Relaxed surfaces of NbFeSi2 (Pbam)

Miller indices refer to the conventional cell with roughly a = 8.7 Å, b = 9.7 Å, c = 7.6 Å. A slab's termination, or an adsorbate's site, needn't be the most stable one. Unless it was free, the lattice is the bulk crystal's, which may come from another functional.

A (001) slab (24 Fe, 24 Nb and 48 Si atoms, net moment 0.4 μB), relaxed in r2SCAN with the first 36 atoms held:
96
Lattice="8.6518 0 0 0 9.6559 0 0 0 28.6885" pbc="T T F"
Fe 0 0 12.995
Nb 2.839 0.469 13.005
Fe 5.098 2.373 13.036
Fe 0.772 2.455 13.036
Nb 7.165 4.359 13.005
Fe 4.326 4.828 12.995
Nb 1.487 5.297 13.005
Fe 7.88 7.201 13.036
Fe 3.554 7.283 13.036
Nb 5.813 9.187 13.005
Si 7.252 1.745 13.762
Si 2.926 3.083 13.762
Si 5.726 6.573 13.762
Si 1.4 7.911 13.762
Si 0.992 1.003 14.926
Si 4.697 1.169 14.926
Si 0.371 3.659 14.926
Si 5.318 3.825 14.926
Si 3.334 5.831 14.926
Si 8.281 5.997 14.926
Si 3.955 8.486 14.926
Si 7.66 8.653 14.926
Si 7.252 1.745 16.09
Si 2.926 3.083 16.09
Si 5.726 6.573 16.09
Si 1.4 7.911 16.09
Nb 2.839 0.469 16.847
Fe 5.098 2.373 16.816
Fe 0.772 2.455 16.816
Nb 7.165 4.359 16.847
Nb 1.487 5.297 16.847
Fe 7.88 7.201 16.816
Fe 3.554 7.283 16.816
Nb 5.813 9.187 16.847
Fe 0 0 16.857
Fe 4.326 4.828 16.857
Si 5.295 0.755 7.189
Si 3.357 8.901 7.189
Si 0.564 3.842 7.27
Si 8.088 5.814 7.27
Si 1.175 0.505 7.377
Si 7.477 9.151 7.377
Si 5.259 4.105 7.461
Si 3.393 5.551 7.461
Si 7.28 1.699 8.53
Si 1.371 7.957 8.53
Si 2.959 3.143 8.581
Si 5.693 6.513 8.581
Fe 5.091 2.33 8.989
Fe 0.81 2.414 9.008
Fe 7.842 7.242 9.008
Fe 3.56 7.326 8.989
Nb 7.151 4.322 9.349
Nb 1.5 5.334 9.349
Fe 0 0 9.393
Nb 2.847 0.528 9.464
Fe 4.326 4.828 9.514
Nb 5.805 9.128 9.464
Nb 7.199 1.74 11.142
Si 0.365 3.671 11.122
Si 8.287 5.985 11.122
Nb 1.453 7.916 11.142
Si 1.036 1.065 11.174
Si 4.693 1.159 11.16
Nb 2.872 3.082 11.171
Si 5.404 3.728 11.171
Si 3.248 5.928 11.171
Nb 5.78 6.574 11.171
Si 3.958 8.497 11.16
Si 7.616 8.591 11.174
Si 1.039 1.054 18.668
Si 4.671 1.135 18.685
Nb 7.196 1.736 18.721
Nb 2.871 3.093 18.72
Si 0.344 3.693 18.686
Si 5.365 3.775 18.668
Si 3.287 5.881 18.668
Si 8.307 5.963 18.686
Nb 5.781 6.563 18.72
Nb 1.455 7.92 18.721
Si 3.981 8.521 18.685
Si 7.612 8.602 18.668
Nb 2.779 0.516 20.407
Nb 7.106 4.312 20.406
Nb 1.546 5.344 20.406
Nb 5.872 9.14 20.407
Fe 0 0 20.586
Fe 4.326 4.828 20.587
Fe 4.996 2.328 20.706
Fe 0.67 2.499 20.707
Fe 7.982 7.156 20.707
Fe 3.656 7.327 20.706
Si 7.161 1.708 21.385
Si 2.835 3.12 21.385
Si 5.816 6.536 21.385
Si 1.491 7.948 21.385

A (110) slab (24 Fe, 24 Nb and 48 Si atoms), relaxed in r2SCAN:
96
Lattice="7.536 0 0 0 12.965 0 0 0 26.6592" pbc="T T F"
Si -0.001 1.254 7.29
Si 3.768 1.256 7.727
Si 0.001 8.092 7.659
Fe 1.844 0.04 7.913
Fe 5.691 0.04 7.913
Si 2.584 5.326 7.885
Si 4.955 5.325 7.885
Nb 1.819 9.98 7.853
Nb 5.718 9.98 7.852
Nb 0.001 5.302 8
Si 3.768 8.261 8.143
Nb 1.771 2.821 8.399
Nb 5.763 2.821 8.4
Si 0 11.675 8.365
Si 3.768 11.678 8.36
Fe 1.809 7.328 8.91
Fe 5.728 7.327 8.909
Nb 0 0.825 9.992
Si 2.608 0.847 10.042
Si 4.928 0.847 10.042
Si 3.768 3.671 10.012
Fe 1.842 11.549 10.036
Fe 5.695 11.549 10.036
Si 0 3.609 10.069
Fe 1.861 5.083 10.14
Fe 5.676 5.083 10.14
Si 3.769 6.478 10.126
Nb 0 9.26 10.12
Si 2.599 9.282 10.232
Si 4.938 9.282 10.231
Si 0 6.518 10.254
Fe 1.886 2.733 11.183
Fe 5.651 2.733 11.183
Si 3.768 11.444 11.481
Si 0 11.466 11.557
Nb 1.854 7.308 11.912
Nb 5.683 7.308 11.912
Si 0 2.082 12.308
Si 3.768 2.107 12.288
Si 2.606 4.707 12.34
Si 4.931 4.708 12.34
Fe 1.879 10.221 12.285
Fe 5.658 10.221 12.285
Nb 0 4.735 12.394
Nb 1.836 0.119 12.525
Nb 5.701 0.119 12.525
Si 0.001 9.026 12.807
Si 3.769 9.087 12.868
Si 3.769 6.816 13.792
Si 0.001 6.877 13.852
Nb 1.836 2.819 14.134
Nb 5.701 2.819 14.134
Nb 0 11.167 14.265
Si 2.606 11.195 14.319
Si 4.931 11.195 14.319
Si 3.768 0.83 14.371
Si 0 0.856 14.351
Fe 1.879 5.682 14.374
Fe 5.658 5.682 14.374
Nb 1.854 8.595 14.747
Nb 5.683 8.594 14.748
Si 0 4.436 15.102
Si 3.768 4.459 15.179
Fe 1.886 0.205 15.477
Fe 5.651 0.205 15.476
Si 2.599 6.62 16.427
Si 4.938 6.621 16.428
Si 0 9.385 16.405
Nb 0 6.642 16.539
Si 3.769 9.425 16.533
Fe 1.861 10.82 16.52
Fe 5.676 10.82 16.519
Si 2.608 2.091 16.617
Si 4.928 2.091 16.617
Fe 1.842 4.354 16.623
Fe 5.695 4.354 16.623
Si 3.768 12.232 16.647
Si 0 12.294 16.59
Nb 0 2.113 16.667
Fe 1.809 8.575 17.749
Fe 5.728 8.575 17.75
Nb 1.771 0.117 18.26
Nb 5.763 0.117 18.259
Si 0 4.228 18.294
Si 3.768 4.225 18.299
Si 3.768 7.642 18.516
Fe 1.844 2.898 18.747
Fe 5.691 2.898 18.746
Nb 0.001 10.601 18.659
Nb 1.819 5.923 18.806
Nb 5.718 5.923 18.807
Si 2.584 10.577 18.774
Si 4.955 10.578 18.774
Si 3.768 1.682 18.932
Si 0.001 7.811 19
Si -0.001 1.684 19.369

A (100) slab (24 Fe, 24 Nb and 48 Si atoms), relaxed in r2SCAN:
96
Lattice="7.536 0 0 0 9.6559 0 0 0 30.7313" pbc="T T F"
Si 2.585 6.572 7.441
Si 4.951 6.572 7.441
Nb 0 6.569 7.543
Nb 1.774 9.064 7.512
Nb 5.762 9.064 7.512
Si 0 3.763 7.651
Si 3.768 1.02 8.066
Si 0 1.168 8.101
Si 3.768 3.771 8.198
Fe 1.899 2.338 8.271
Fe 5.637 2.338 8.271
Fe 1.794 4.822 8.821
Fe 5.742 4.822 8.821
Si 3.768 8.489 9.21
Si 0 8.554 9.254
Fe 1.888 7.263 9.644
Fe 5.648 7.263 9.644
Si 3.768 5.834 9.87
Si 0 5.876 9.99
Nb 0 3.078 10.245
Nb 1.84 0.496 10.317
Nb 5.695 0.496 10.317
Si 2.596 3.114 10.373
Si 4.94 3.114 10.374
Nb 1.848 5.312 11.732
Nb 5.688 5.312 11.733
Nb 0 7.945 11.764
Si 2.606 7.927 11.806
Si 4.93 7.927 11.807
Si 0 1.075 12.106
Si 3.768 1.032 12.15
Fe 1.882 2.47 12.461
Fe 5.654 2.47 12.461
Si 0 3.698 12.842
Si 3.768 3.661 12.884
Fe 1.835 0.016 13.163
Fe 5.701 0.016 13.163
Si 0 5.985 13.555
Si 3.768 6.021 13.565
Fe 1.88 7.218 13.984
Fe 5.656 7.218 13.984
Si 3.768 8.682 14.188
Si 0 8.637 14.268
Si 2.606 1.746 14.603
Si 4.93 1.746 14.603
Nb 0 1.754 14.641
Nb 1.836 4.376 14.696
Nb 5.7 4.376 14.696
Nb 1.836 9.204 16.035
Nb 5.7 9.204 16.035
Nb 0 6.582 16.09
Si 2.606 6.574 16.128
Si 4.93 6.574 16.128
Si 0 3.809 16.463
Si 3.768 3.854 16.544
Fe 1.88 2.391 16.748
Fe 5.656 2.391 16.748
Si 0 1.157 17.176
Si 3.768 1.193 17.167
Fe 1.835 4.844 17.569
Fe 5.701 4.844 17.569
Si 3.768 8.489 17.847
Si 0 8.526 17.89
Fe 1.882 7.298 18.27
Fe 5.654 7.298 18.27
Si 0 5.903 18.626
Si 3.768 5.86 18.581
Si 2.606 3.099 18.925
Si 4.93 3.099 18.925
Nb 1.848 0.484 18.999
Nb 5.688 0.484 18.999
Nb 0 3.117 18.967
Nb 1.841 5.324 20.414
Nb 5.696 5.324 20.414
Si 2.596 7.942 20.358
Si 4.94 7.942 20.358
Nb 0 7.906 20.487
Si 0 1.048 20.742
Si 3.768 1.006 20.862
Fe 1.888 2.435 21.087
Fe 5.648 2.435 21.087
Si 0 3.726 21.477
Si 3.768 3.661 21.521
Fe 5.742 9.65 21.91
Fe 1.794 9.65 21.91
Fe 1.899 7.166 22.46
Fe 5.637 7.166 22.461
Si 3.768 8.599 22.534
Si 0 5.996 22.63
Si 3.768 5.848 22.666
Si 0 8.591 23.081
Nb 0 1.741 23.188
Nb 1.774 4.236 23.219
Nb 5.762 4.236 23.219
Si 2.585 1.745 23.291
Si 4.951 1.744 23.291

A (021) slab (36 Fe, 36 Nb and 72 Si atoms), relaxed in r2SCAN:
144
Lattice="8.6518 0 0 0 17.8998 0 0 0 26.8466" pbc="T T F"
Si 7.284 8.765 7.453
Si 5.692 17.712 7.452
Si 4.67 5.754 8.024
Si 8.308 14.703 8.023
Si 1.106 5.886 8.133
Si 3.22 14.836 8.133
Nb 5.839 3.441 8.207
Fe 5.136 8.106 8.227
Nb 7.139 12.39 8.208
Fe 7.842 17.056 8.227
Si 3.981 1.537 8.273
Si 0.347 10.487 8.273
Si 1.37 0.14 8.429
Fe 8.633 3.814 8.359
Fe 0.741 8.245 8.354
Si 2.956 9.09 8.428
Fe 4.345 12.764 8.359
Fe 3.584 17.195 8.355
Si 7.774 1.535 8.513
Si 5.203 10.484 8.513
Nb 2.853 3.989 8.84
Nb 7.186 6.272 8.761
Nb 1.474 12.939 8.84
Nb 5.792 15.221 8.762
Nb 2.912 6.883 9.815
Nb 1.414 15.833 9.815
Nb 5.836 0.224 10.053
Nb 7.142 9.174 10.054
Si 1.013 2.527 10.16
Si 3.313 11.477 10.16
Si 7.227 4.025 10.275
Fe 5.065 4.951 10.271
Si 5.751 12.975 10.275
Fe 7.913 13.9 10.271
Fe 8.647 0.43 10.396
Si 4.652 2.643 10.39
Fe 0.735 4.967 10.379
Si 0.355 7.23 10.391
Fe 4.331 9.38 10.396
Si 8.326 11.593 10.39
Fe 3.591 13.917 10.379
Si 3.971 16.18 10.392
Si 5.382 7.313 10.534
Si 7.595 16.263 10.534
Nb 2.827 0.685 10.761
Nb 1.499 9.635 10.761
Si 2.9 4.703 11.349
Si 1.426 13.653 11.349
Si 7.276 2.026 11.469
Si 5.702 10.976 11.469
Nb 7.162 6.027 11.966
Nb 5.815 14.977 11.966
Si 3.275 8.369 12.228
Si 1.051 17.319 12.228
Fe 8.643 15.2 12.35
Fe 5.088 1.746 12.408
Si 0.381 4.006 12.445
Fe 4.334 6.25 12.35
Si 8.313 8.442 12.363
Fe 7.89 10.695 12.408
Si 3.944 12.956 12.445
Si 4.665 17.392 12.363
Fe 0.774 1.783 12.451
Fe 3.552 10.732 12.451
Si 2.911 2.732 12.595
Si 5.302 4.111 12.606
Si 1.415 11.681 12.595
Si 7.676 13.061 12.607
Nb 1.491 6.515 12.756
Nb 2.835 15.465 12.756
Nb 5.78 8.763 12.865
Nb 7.198 17.713 12.865
Nb 2.872 0.518 13.982
Nb 1.454 9.468 13.982
Nb 7.161 2.766 14.091
Nb 5.817 11.716 14.091
Si 3.35 5.17 14.24
Si 0.976 14.12 14.24
Si 5.741 6.549 14.251
Si 7.237 15.499 14.251
Si 8.27 5.275 14.402
Fe 3.564 7.535 14.439
Fe 7.878 7.499 14.396
Si 4.707 14.225 14.402
Fe 5.1 16.448 14.396
Fe 0.762 16.485 14.438
Si 0.339 0.839 14.483
Fe 4.317 3.031 14.497
Si 3.987 9.789 14.484
Fe 0.008 11.981 14.497
Si 5.377 0.912 14.618
Si 7.601 9.861 14.618
Nb 1.489 3.254 14.881
Nb 2.836 12.203 14.881
Si 1.376 7.255 15.377
Si 2.95 16.205 15.377
Si 5.752 4.578 15.498
Si 7.226 13.528 15.498
Nb 5.825 8.596 16.086
Nb 7.153 17.546 16.085
Si 3.269 1.968 16.313
Si 1.057 10.918 16.313
Si 8.297 2.051 16.455
Fe 7.917 4.313 16.468
Si 4 6.638 16.457
Fe 0.005 8.851 16.451
Si 4.681 11.001 16.455
Fe 5.061 13.263 16.468
Si 0.326 15.587 16.457
Fe 4.321 17.801 16.45
Fe 3.587 4.33 16.576
Si 1.425 5.256 16.572
Fe 0.739 13.28 16.576
Si 2.901 14.206 16.571
Si 7.639 6.754 16.686
Si 5.339 15.704 16.687
Nb 1.51 0.107 16.793
Nb 2.816 9.057 16.793
Nb 5.74 2.398 17.032
Nb 7.238 11.348 17.032
Nb 5.8 5.292 18.007
Nb 7.178 14.242 18.007
Nb 1.466 3.01 18.084
Nb 2.86 11.959 18.085
Si 0.877 7.746 18.333
Si 3.448 16.696 18.334
Si 5.695 0.191 18.418
Si 7.282 9.141 18.418
Fe 7.91 1.036 18.492
Fe 0.019 5.467 18.487
Fe 5.067 9.986 18.492
Fe 4.307 14.417 18.487
Fe 3.516 1.175 18.619
Nb 2.813 5.841 18.639
Si 4.673 7.744 18.573
Fe 0.81 10.124 18.62
Nb 1.513 14.79 18.639
Si 8.307 16.694 18.573
Si 7.546 3.395 18.714
Si 5.432 12.345 18.714
Si 3.982 3.528 18.823
Si 0.344 12.477 18.823
Si 1.366 0.519 19.394
Si 2.958 9.466 19.394

A (121) slab (36 Fe, 36 Nb and 72 Si atoms), relaxed in r2SCAN:
144
Lattice="11.4737 0 0 -1.5742 14.9132 0 0 0 26.1512" pbc="T T F"
Si 9.588 1.685 7.501
Si 7.411 12.853 7.796
Nb 4.911 12.224 7.906
Si 4.071 8.413 8.117
Fe 3.226 14.585 8.079
Si 5.72 1.874 8.192
Fe 9.023 14.563 8.196
Si 0.515 1.467 8.285
Si 3.457 4.56 8.341
Si -0.014 14.025 8.259
Fe 7.818 2.96 8.403
Fe 7.195 10.517 8.421
Si 2.348 12.428 8.41
Nb 0.942 4.066 8.478
Si 0.24 8.474 8.497
Nb 7.667 0.134 8.643
Si 9.684 4.306 8.729
Si 7.187 5.202 8.747
Fe 5.074 6.324 8.686
Fe -0.498 6.291 8.762
Nb 3.147 1.886 8.861
Si 6.443 8.297 9.038
Nb 2.205 6.829 9.259
Nb 9.155 8.768 9.42
Nb 2.381 9.952 9.432
Nb 9.375 12.097 9.457
Si 4.993 10.42 9.724
Si -0.245 10.3 9.871
Fe 0.661 12.394 9.926
Nb 5.408 3.817 10.037
Fe 6.418 12.421 10.005
Si 4.346 13.544 10.007
Nb 9.857 1.891 10.137
Si 1.75 14.5 10.143
Si 7.956 14.139 10.22
Fe 5.314 0.841 10.33
Si 9.253 6.273 10.372
Fe 4.523 8.228 10.429
Si 1.025 2.453 10.52
Si 7.291 2.082 10.617
Fe 2.608 4.154 10.557
Fe 8.322 4.209 10.684
Si 0.491 5.347 10.676
Nb -0.918 14.716 10.669
Si 7.644 10.507 10.753
Si 4.08 6.013 10.901
Nb 6.65 6.546 11.139
Si 2.779 12.143 11.071
Nb -0.067 7.88 11.234
Si 3.772 2.249 11.43
Si 2.474 8.414 11.536
Si 10.435 3.957 11.745
Fe 9.745 10.2 11.74
Si -0.782 12.392 11.834
Si 6.084 9.155 11.879
Fe 3.939 10.275 11.855
Nb 5.884 14.682 11.859
Si 8.744 8.112 11.96
Si 5.45 11.942 12.027
Fe 2.081 6.138 12.106
Fe 1.226 13.554 12.203
Si 10.052 0.327 12.296
Nb 1.076 10.637 12.3
Si 6.767 4.132 12.351
Nb 8.142 12.563 12.384
Fe 0.118 2.002 12.517
Fe 5.857 2.049 12.532
Si 3.223 14.849 12.497
Si 2.22 0.939 12.581
Si 1.526 3.898 12.764
Nb 8.669 2.475 12.976
Nb 4.186 4.424 12.98
Nb 8.861 5.67 13.172
Nb 4.378 7.619 13.176
Si 0.048 6.197 13.388
Fe 7.19 8.046 13.619
Fe 1.457 8.092 13.634
Si -0.646 9.155 13.57
Si 8.25 10.158 13.654
Si 6.281 5.963 13.801
Nb 3.331 12.445 13.767
Si 2.996 9.768 13.855
Fe 10.248 11.453 13.948
Nb -1.076 14.371 13.851
Fe 10.966 3.957 14.046
Si 6.024 13.066 14.125
Si 4.304 1.983 14.191
Si 6.964 0.939 14.273
Nb 5.59 10.326 14.293
Si 0.781 12.615 14.317
Fe 7.535 14.733 14.297
Si 2.613 6.137 14.407
Fe 1.728 14.808 14.412
Si 10.574 1.681 14.616
Si 9.276 7.846 14.721
Nb 1.642 2.214 14.917
Nb 6.398 3.549 15.013
Si 8.694 12.865 15.081
Si 8.968 4.082 15.25
Si 3.829 14.501 15.399
Si 1.083 4.748 15.475
Fe 4.726 5.886 15.468
Si 5.758 8.013 15.535
Nb 0.918 10.291 15.483
Fe 10.44 5.94 15.595
Si 0.55 7.641 15.631
Fe 8.525 1.867 15.723
Si 3.795 3.822 15.779
Fe 7.734 9.253 15.822
Si 3.517 10.869 15.932
Nb 3.191 8.203 16.014
Si 9.724 10.508 16.007
Nb 7.64 6.278 16.115
Si 7.128 11.464 16.144
Fe 5.056 12.586 16.146
Fe -0.662 12.614 16.225
Si 0.245 14.708 16.28
Si 6.48 14.587 16.427
Nb 10.667 0.143 16.72
Nb 3.892 1.327 16.731
Nb 2.098 12.911 16.695
Nb 10.843 3.266 16.893
Si 6.605 1.798 17.113
Nb 9.902 8.209 17.291
Fe 2.072 3.803 17.39
Si 5.861 4.893 17.404
Si 3.364 5.789 17.422
Fe 7.974 3.771 17.465
Nb 5.382 9.961 17.509
Si 1.334 1.62 17.654
Nb 0.632 6.028 17.674
Fe 5.229 7.135 17.749
Si 9.127 12.581 17.742
Fe 4.28 14.491 17.731
Si 9.591 5.535 17.811
Si 1.06 8.627 17.866
Si 0.008 10.979 17.892
Si 8.977 1.682 18.035
Si 7.328 8.221 17.959
Fe 2.449 10.445 17.956
Fe 8.25 10.422 18.073
Nb 6.563 12.784 18.246
Si 4.063 12.155 18.356
Si 3.461 8.411 18.651

A (210) slab (36 Fe, 36 Nb and 72 Si atoms, net moment 0.8 μB), relaxed in r2SCAN with the first 53 atoms held:
144
Lattice="7.536 0 0 0 21.1613 0 0 0 27.2174" pbc="T T F"
Nb 0 8.718 11.379
Nb 1.847 11.301 11.746
Nb 5.689 11.301 11.746
Nb 0 18.065 11.932
Si 2.604 18.052 11.885
Si 4.932 18.052 11.885
Si 0 4.407 12.1
Si 3.768 4.39 12.138
Nb 1.847 6.342 12.486
Nb 5.689 6.342 12.486
Si 3.768 15.377 12.636
Si 0 15.379 12.718
Si 0 20.681 12.743
Si 3.768 20.74 12.8
Fe 1.878 3.456 12.995
Fe 5.658 3.456 12.995
Fe 1.878 13.962 13.029
Fe 5.658 13.962 13.029
Si 0 12.661 13.143
Si 3.768 12.7 13.155
Fe 1.837 0.9 13.295
Fe 5.699 0.9 13.295
Si 0 10.3 13.447
Si 3.768 10.262 13.434
Fe 1.878 8.999 13.561
Fe 5.658 8.999 13.561
Fe 1.878 19.505 13.594
Fe 5.658 19.505 13.594
Si 3.768 2.221 13.79
Si 0 2.28 13.846
Si 0 7.582 13.872
Si 3.768 7.585 13.953
Nb 1.847 16.619 14.103
Nb 5.689 16.619 14.103
Si 0 18.554 14.489
Si 3.768 18.571 14.452
Nb 0 4.896 14.658
Si 2.604 4.91 14.705
Si 4.932 4.91 14.705
Nb 1.847 11.661 14.843
Nb 5.689 11.661 14.843
Nb 0 14.243 15.21
Fe 1.837 7.075 15.269
Fe 5.699 7.075 15.269
Si 2.604 14.27 15.252
Si 4.932 14.27 15.252
Si 2.604 21.041 15.286
Si 4.932 21.041 15.286
Nb 0 21.067 15.327
Nb 1.847 2.489 15.694
Nb 5.689 2.489 15.694
Si 2.604 9.24 15.833
Si 4.932 9.24 15.833
Si 2.563 17.421 7.345
Si 4.973 17.422 7.344
Nb 0 17.402 7.558
Nb 1.8 19.902 7.923
Nb 5.736 19.903 7.924
Si 0 13.283 8.073
Si 3.768 13.425 8.479
Si 3.767 0.299 8.644
Nb 1.79 15.149 8.603
Nb 5.746 15.149 8.602
Si 0 2.863 8.788
Si 0 8.245 8.787
Si 0 0.334 8.885
Fe 1.881 1.557 9.108
Fe 5.654 1.558 9.104
Si 3.767 2.776 9.119
Fe 1.86 12.328 9.076
Fe 5.676 12.329 9.076
Si 3.768 8.456 9.183
Fe 1.793 9.71 9.417
Fe 5.743 9.71 9.415
Si 0 19.1 9.537
Si 3.768 19.097 9.516
Si 3.768 11.051 9.599
Fe 1.88 17.793 9.645
Fe 5.656 17.793 9.644
Si 0 11.117 9.66
Fe 1.891 7.183 9.763
Fe 5.644 7.183 9.765
Si 0 16.366 9.978
Si 3.768 16.354 9.958
Nb 1.805 4.181 10.177
Nb 5.73 4.18 10.176
Si 3.768 6.012 10.291
Si 0 6.099 10.314
Nb 0 13.677 10.709
Si 2.602 13.755 10.804
Si 4.934 13.755 10.804
Nb 1.826 20.483 10.882
Nb 5.71 20.483 10.882
Nb -0.001 1.823 11.251
Si 2.605 1.875 11.344
Si 4.931 1.875 11.344
Fe 1.845 15.887 11.326
Fe 5.692 15.887 11.325
Si 2.609 8.709 11.43
Si 4.927 8.71 11.43
Nb 0 9.267 15.891
Si 0 16.741 16.05
Si 3.768 16.787 16.112
Nb 1.835 18.69 16.438
Nb 5.704 18.685 16.439
Si 0.001 6.557 16.644
Si 3.767 6.563 16.637
Fe 1.887 5.142 16.926
Fe 5.65 5.144 16.927
Si 0 11.831 16.921
Si 3.767 11.913 17.001
Fe 1.888 15.833 17.044
Fe 5.646 15.833 17.048
Si 7.535 3.88 17.064
Si 3.768 3.907 17.224
Fe 1.794 13.237 17.159
Fe 5.742 13.237 17.159
Si 7.524 1.5 17.363
Fe 1.904 0.21 17.539
Fe 5.627 0.213 17.531
Si 3.768 14.501 17.502
Si 3.775 1.54 17.572
Fe 1.854 10.634 17.57
Fe 5.681 10.635 17.57
Si 7.524 20.009 17.787
Si 0 14.707 17.864
Nb 1.8 7.778 17.992
Nb 5.736 7.779 17.992
Si 3.799 19.898 17.983
Si 3.768 9.522 18.148
Si 0 9.634 18.539
Nb 7.532 17.447 18.544
Si 2.582 17.379 18.712
Si 4.942 17.377 18.711
Nb 1.698 2.909 18.76
Nb 5.836 2.912 18.764
Nb -0.001 5.492 19.054
Si 2.563 5.439 19.204
Si 4.973 5.442 19.209
Fe 1.789 19.597 19.237
Fe 5.767 19.562 19.294
Nb 7.526 0.579 19.728
Si 4.949 0.616 19.847
Si 2.57 0.639 19.874

A (120) slab (36 Fe, 36 Nb and 72 Si atoms), relaxed in r2SCAN with the first 57 atoms held:
144
Lattice="7.536 0 0 0 19.8154 0 0 0 27.5462" pbc="T T F"
Nb 0 0.738 11.591
Si 2.604 0.777 11.621
Si 4.932 0.777 11.621
Si 0 11.902 11.606
Si 3.768 11.864 11.619
Si 0 6.882 11.724
Si 3.768 6.873 11.685
Nb 1.847 13.827 11.913
Nb 5.689 13.827 11.913
Si 3.768 3.227 12.138
Si 0 3.278 12.202
Fe 1.878 10.927 12.475
Fe 5.658 10.927 12.475
Si 3.768 17.89 12.494
Si 0 17.971 12.504
Nb 1.847 5.101 12.572
Nb 5.689 5.101 12.572
Fe 1.837 16.535 12.887
Fe 5.699 16.535 12.887
Nb 1.847 8.154 13.202
Nb 5.689 8.154 13.202
Fe 1.878 2.328 13.298
Fe 5.658 2.328 13.298
Si 0 15.099 13.27
Si 3.768 15.18 13.279
Si 0 9.977 13.572
Si 3.768 10.028 13.635
Nb 1.847 19.243 13.861
Nb 5.689 19.243 13.861
Si 0 6.373 14.049
Si 3.768 6.382 14.089
Si 0 1.353 14.167
Si 3.768 1.391 14.154
Nb 0 12.516 14.183
Si 2.604 12.478 14.153
Si 4.932 12.478 14.153
Fe 1.878 14.665 14.654
Fe 5.658 14.665 14.654
Nb 0 3.857 14.879
Si 2.604 3.903 14.897
Si 4.932 3.903 14.897
Fe 1.837 10.405 14.995
Fe 5.699 10.405 14.995
Si 2.604 16.907 15.093
Si 4.932 16.907 15.093
Nb 0 16.953 15.11
Fe 1.878 6.145 15.335
Fe 5.658 6.145 15.335
Nb 0 8.294 15.807
Si 2.604 8.332 15.837
Si 4.932 8.332 15.837
Si 3.768 19.419 15.835
Si 0 19.457 15.822
Si 0 14.437 15.94
Si 3.768 14.428 15.901
Nb 1.847 1.567 16.129
Nb 5.689 1.567 16.129
Si 0 4.401 7.232
Si 3.768 4.492 7.632
Si 3.768 19.026 7.607
Nb 1.797 6.135 7.867
Nb 5.739 6.135 7.867
Si 0 15.494 8.046
Fe 1.836 3.394 8.214
Fe 5.701 3.394 8.214
Si 0 10.308 8.321
Si 3.768 15.484 8.269
Nb 1.899 17.273 8.475
Nb 5.637 17.273 8.475
Fe 1.839 8.999 8.661
Fe 5.697 8.999 8.661
Si 3.768 10.189 8.685
Si 0 7.605 8.927
Si 3.768 7.596 8.875
Nb 2.012 0.577 9.061
Nb 5.524 0.577 9.061
Fe 1.873 14.614 9.105
Fe 5.663 14.614 9.105
Si 0 2.33 9.295
Si 3.768 2.472 9.441
Si 0 18.716 9.525
Nb 1.811 11.652 9.674
Nb 5.725 11.652 9.674
Si 3.768 13.487 9.749
Si 0 13.559 9.765
Nb 0 4.95 9.938
Si 3.768 18.551 9.94
Si 2.614 4.93 10.009
Si 4.921 4.93 10.009
Fe 1.883 7.137 10.416
Fe 5.653 7.137 10.417
Nb 0 16.119 10.667
Fe 1.824 2.85 10.758
Fe 5.712 2.85 10.758
Si 2.62 16.136 10.758
Si 4.916 16.136 10.758
Nb 0 9.369 10.901
Si 2.606 9.361 10.909
Si 4.93 9.361 10.909
Fe 1.812 18.406 11.074
Fe 5.724 18.406 11.074
Si 0 10.816 16.365
Si 3.768 10.784 16.388
Si 3.768 5.648 16.748
Si 0 5.703 16.702
Fe 1.885 18.496 16.698
Fe 5.651 18.497 16.697
Nb 1.844 12.64 16.782
Nb 5.692 12.64 16.782
Fe 1.83 4.296 17.078
Fe 5.706 4.296 17.078
Si 3.768 3.028 17.376
Nb 1.865 15.694 17.42
Nb 5.671 15.694 17.42
Si 0 2.885 17.454
Fe 1.832 9.868 17.572
Fe 5.704 9.868 17.572
Si -0.001 17.566 17.727
Si 3.77 17.571 17.842
Nb 1.812 6.981 17.996
Nb 5.723 6.981 17.996
Si 3.768 8.786 18.13
Si 0 13.941 18.223
Si 4.948 0.249 18.444
Nb 0 0.348 18.409
Si 2.588 0.251 18.444
Si 3.768 13.944 18.368
Si 0 8.824 18.515
Fe 1.959 2.499 18.889
Fe 5.576 2.498 18.889
Nb 0 11.499 18.937
Si 2.598 11.455 19.106
Si 4.938 11.455 19.106
Fe 1.833 17.909 19.13
Fe 5.704 17.908 19.133
Nb 0 4.746 19.23
Si 2.577 4.78 19.282
Si 4.959 4.78 19.282
Fe 1.812 13.651 19.577
Fe 5.724 13.652 19.578
Nb -0.001 15.944 19.786
Si -0.001 2.304 20.068
Si 2.582 15.857 20.094
Si 4.952 15.857 20.094
